Relaxed surfaces of SmNiB4 (I4/mmm)

Miller indices refer to the conventional cell with roughly a = 7.6 Å, c = 8.6 Å. A slab's termination, or an adsorbate's site, needn't be the most stable one. Unless it was free, the lattice is the bulk crystal's, which may come from another functional.

A (111) slab (80 B, 20 Ni and 20 Sm atoms), relaxed in r2SCAN:
120
Lattice="10.7388 0 0 5.3694 10.1198 0 0 0 25.8287" pbc="T T F"
B 4.556 8.409 7.9
B 6.183 8.409 7.9
B 5.369 9.81 7.997
B 2.132 3.222 8.093
B 8.607 3.222 8.093
B 2.776 4.673 8.056
B 7.963 4.673 8.056
Sm 10.739 5.052 8.177
B 10.739 9.607 8.175
Sm 2.637 0.417 8.357
Sm 8.101 0.417 8.357
Ni 4.111 3.101 8.389
Ni 6.628 3.101 8.389
Sm 5.369 5.827 8.512
B 5.369 1.186 8.58
Ni 9.553 8.049 8.57
Ni 11.925 8.049 8.57
B 8.242 6.182 8.719
B 13.235 6.182 8.719
B 7.513 7.751 8.664
B 13.964 7.751 8.664
B 9.85 2.504 8.944
B 11.628 2.504 8.944
B 10.739 1.038 8.95
B 4.497 1.858 9.968
B 6.242 1.858 9.968
B 5.369 3.416 10.056
B 7.462 6.802 10.186
B 14.015 6.802 10.186
B 8.207 8.383 10.163
B 13.271 8.383 10.163
B 10.739 3.218 10.31
Ni 9.515 6.61 10.529
Ni 11.963 6.61 10.529
Sm 5.369 8.743 10.541
Ni 1.213 1.434 10.735
Ni 9.526 1.434 10.735
Sm 2.679 4.048 10.718
Sm 8.06 4.048 10.718
B 10.739 4.826 10.931
Sm 10.739 9.401 10.859
B 3.272 1.261 11.008
B 7.467 1.261 11.008
B 7.873 9.802 11.075
B 13.604 9.802 11.075
B 5.369 4.656 11.247
B 4.48 6.166 11.236
B 6.259 6.166 11.236
B 9.86 5.519 12.287
B 11.618 5.519 12.287
B 10.739 7.041 12.308
B 2.518 1.894 12.448
B 8.221 1.894 12.448
B 3.272 0.313 12.51
B 7.467 0.313 12.51
B 5.369 6.855 12.586
Sm 5.369 2.283 12.68
Ni 1.219 0.124 12.812
Ni 9.52 0.124 12.812
Sm 8.066 7.664 12.914
Sm 13.412 7.664 12.914
Ni 4.151 5.084 13.017
Ni 6.588 5.084 13.017
Sm 10.739 2.926 13.149
B 5.369 8.473 13.243
B 8.641 4.895 13.318
B 12.837 4.895 13.318
B 2.851 3.314 13.381
B 7.888 3.314 13.381
B 10.739 8.287 13.521
B 9.86 9.809 13.542
B 11.618 9.809 13.542
B 10.739 0.553 14.581
B 6.259 9.163 14.593
B 15.219 9.163 14.593
B 2.098 3.948 14.821
B 8.641 3.948 14.821
B 7.873 5.526 14.754
B 13.604 5.526 14.754
B 5.369 0.382 14.898
Sm 10.739 5.927 14.97
Sm 2.691 1.16 15.111
Sm 8.048 1.16 15.111
Ni 4.157 3.775 15.094
Ni 6.582 3.775 15.094
Sm 5.369 6.586 15.288
Ni 9.515 8.719 15.299
Ni 11.963 8.719 15.299
B 5.369 1.99 15.518
B 7.462 8.526 15.643
B 14.015 8.526 15.643
B 8.207 6.945 15.666
B 13.271 6.945 15.666
B 10.739 1.793 15.772
B 9.866 3.351 15.861
B 11.611 3.351 15.861
B 4.48 2.704 16.885
B 6.259 2.704 16.885
B 5.369 4.171 16.879
B 8.242 9.147 17.11
B 13.235 9.147 17.11
B 10.739 4.023 17.249
B 7.513 7.578 17.165
B 13.964 7.578 17.165
Ni 9.553 7.28 17.258
Ni 11.925 7.28 17.258
Sm 5.369 9.502 17.317
Ni 1.259 2.107 17.439
Ni 9.48 2.107 17.439
Sm 2.732 4.791 17.472
Sm 8.007 4.791 17.472
Sm 5.369 0.156 17.652
B 3.238 1.987 17.736
B 7.501 1.987 17.736
B 10.739 5.721 17.654
B 2.593 0.535 17.773
B 8.146 0.535 17.773
B 5.369 5.518 17.832
B 4.556 6.919 17.929
B 6.183 6.919 17.929

A (112) slab (64 B, 16 Ni and 16 Sm atoms), relaxed in r2SCAN with the first 35 atoms held:
96
Lattice="6.8721 0 0 0 10.7388 0 0 0 28.3151" pbc="T T F"
B 1.888 0 11.848
Ni 6.666 4.151 11.842
Ni 6.666 6.588 11.842
B 4.901 2.859 12.099
B 4.901 7.88 12.099
B 0.474 0.882 12.385
B 0.474 9.857 12.385
Sm 4.617 0 12.455
B 1.405 4.488 13.128
Sm 4.134 5.369 13.058
B 1.405 6.251 13.128
B 3.85 2.51 13.415
B 3.85 8.228 13.415
Ni 2.085 1.219 13.672
B 6.863 5.369 13.665
Ni 2.085 9.52 13.672
B 0.263 0 13.883
B 2.348 3.28 13.882
B 2.348 7.459 13.882
Sm 6.473 2.685 14.432
Sm 6.473 8.054 14.432
B 5.811 0 14.982
B 3.726 3.28 14.983
B 3.726 7.459 14.983
Ni 3.989 1.219 15.193
B 6.084 5.369 15.199
Ni 3.989 9.52 15.193
B 2.224 2.51 15.45
B 2.224 8.228 15.45
B 4.669 4.488 15.736
B 4.669 6.251 15.736
Sm 1.94 5.369 15.806
Sm 1.458 0 16.41
B 5.6 0.882 16.479
B 5.6 9.857 16.479
Sm 4.815 2.674 7.895
Sm 4.815 8.064 7.895
B 3.945 0 8.261
B 2.177 3.24 8.421
B 2.177 7.499 8.421
B 4.656 5.369 8.594
Ni 2.352 1.252 8.651
Ni 2.352 9.487 8.651
B 0.756 2.594 8.795
B 0.756 8.145 8.795
B 3.18 4.49 8.933
B 3.18 6.248 8.933
Sm 0.494 5.369 9.078
Sm 6.814 0 9.725
B 4.097 0.878 9.772
B 4.097 9.861 9.772
B 6.504 2.861 10.028
B 6.504 7.878 10.028
B 2.657 0 10.315
Ni 4.733 4.153 10.341
Ni 4.733 6.586 10.341
B 5.015 2.096 10.526
B 2.945 5.369 10.478
B 5.015 8.643 10.526
Sm 2.271 2.692 11.149
Sm 2.271 8.047 11.149
B 6.406 2.087 11.615
B 1.611 5.369 11.607
B 6.406 8.652 11.615
B 1.173 2.841 16.755
B 1.173 7.897 16.755
B 4.192 0 17.029
Ni 6.293 4.146 17.018
Ni 6.293 6.592 17.018
B 6.549 2.079 17.242
B 6.549 8.66 17.242
B 4.439 5.369 17.262
Sm 3.804 2.691 17.697
Sm 3.804 8.048 17.697
B 1.074 2.064 18.308
B 1.074 8.675 18.308
B 3.106 5.369 18.415
B 3.43 0 18.55
Ni 1.317 4.075 18.524
Ni 1.317 6.664 18.524
B 6.491 2.844 18.844
B 6.491 7.895 18.844
B 1.985 0.919 19.09
B 1.985 9.82 19.09
Sm 6.154 0 19.218
Sm 5.638 5.369 19.779
B 1.623 5.369 19.871
B 5.353 2.606 20.005
B 2.951 4.424 19.985
B 2.951 6.315 19.985
B 5.353 8.133 20.005
Ni 3.767 1.351 20.189
Ni 3.767 9.388 20.189
B 2.451 0 20.4
B 4.017 3.307 20.432
B 4.017 7.432 20.432

A (211) slab (64 B, 16 Ni and 16 Sm atoms), relaxed in r2SCAN with the first 36 atoms held:
96
Lattice="6.8721 0 0 1.1582 11.3974 0 0 0 27.804" pbc="T T F"
B 1.421 0.058 11.56
B 1.632 1.795 11.632
B 6.183 3.999 11.824
B 3.366 6.545 11.814
B 1.044 8.75 12.006
B 1.256 10.486 12.078
B 0.689 3.028 12.342
B 0.813 4.774 12.283
Ni 3.243 0.819 12.536
Sm 3.436 3.794 12.608
Sm 3.774 9.227 12.751
B 6.502 8.692 13.036
B 6.059 2.979 13.241
B 4.309 6.45 13.234
Ni 6.306 10.874 13.253
Ni 5.92 5.156 13.543
B 5.008 1.654 13.554
B 1.044 9.581 13.561
B 5.723 7.339 13.759
Sm 1.579 6.803 14.045
Sm 0.759 0.838 14.187
Ni 0.952 3.814 14.26
B 3.506 1.604 14.453
B 4.541 11.256 14.513
B 4.098 5.544 14.718
B 4.309 7.28 14.79
B 4.884 0.634 14.972
B 1.988 9.485 14.981
B 2.563 2.838 15.163
B 2.774 4.575 15.235
B 3.489 10.259 15.44
B 3.366 8.514 15.5
Ni 5.92 6.304 15.693
Sm 6.113 9.28 15.766
Sm 5.293 3.315 15.908
B 1.149 2.78 16.194
Sm 4.415 7.292 7.893
Sm 3.526 1.196 8.009
Ni 3.642 4.335 8.12
B 6.141 1.989 8.293
B 6.021 0.37 8.371
B 6.743 6.089 8.523
B 6.989 7.661 8.606
B 4.629 9.915 8.685
B 0.565 1.113 8.769
B 5.22 3.295 8.767
B 5.517 5.025 8.867
B 6.13 10.651 8.998
B 6.083 8.956 9.165
Ni 1.697 6.676 9.37
Sm 1.896 9.742 9.432
Sm 1.051 3.746 9.559
B 3.834 3.181 9.873
B 1.657 0.961 10.046
Ni 3.647 5.406 10.144
B 4.543 8.878 10.069
B 5.256 4.093 10.362
B 3.478 7.555 10.366
Ni 4.406 11.046 10.407
B 3.052 1.843 10.599
Sm 5.764 1.332 10.994
Sm 6.097 6.737 11.11
Ni 6.3 9.72 11.1
B 1.991 7.518 11.277
B 1.868 5.761 11.365
B 5.805 0.558 16.418
Ni 0.949 4.97 16.401
B 1.871 8.474 16.438
B 2.539 3.684 16.702
B 0.818 7.131 16.741
Ni 1.702 10.646 16.691
B 0.329 1.476 16.928
Sm 3.118 0.857 17.226
Sm 3.486 6.318 17.294
Ni 3.67 9.294 17.436
B 6.043 5.338 17.647
B 6.187 7.068 17.629
B 6.821 11.023 17.894
B 5.829 1.378 18.029
B 3.461 3.562 18.111
B 0.661 6.058 18.172
B 5 4.284 18.438
B 5.253 8.277 18.359
B 5.544 10.059 18.444
B 4.815 2.636 18.734
Ni 0.617 0.473 18.787
Sm 0.688 3.417 18.92
Sm 1.158 8.726 19.066
B 3.203 2.522 19.46
B 1.736 5.954 19.456
Ni 3.705 10.734 19.517
B 3.959 7.992 19.588
B 2.192 1.229 19.683
Ni 3.26 4.692 19.732
B 4.905 9.257 19.692
B 3.002 6.762 19.91
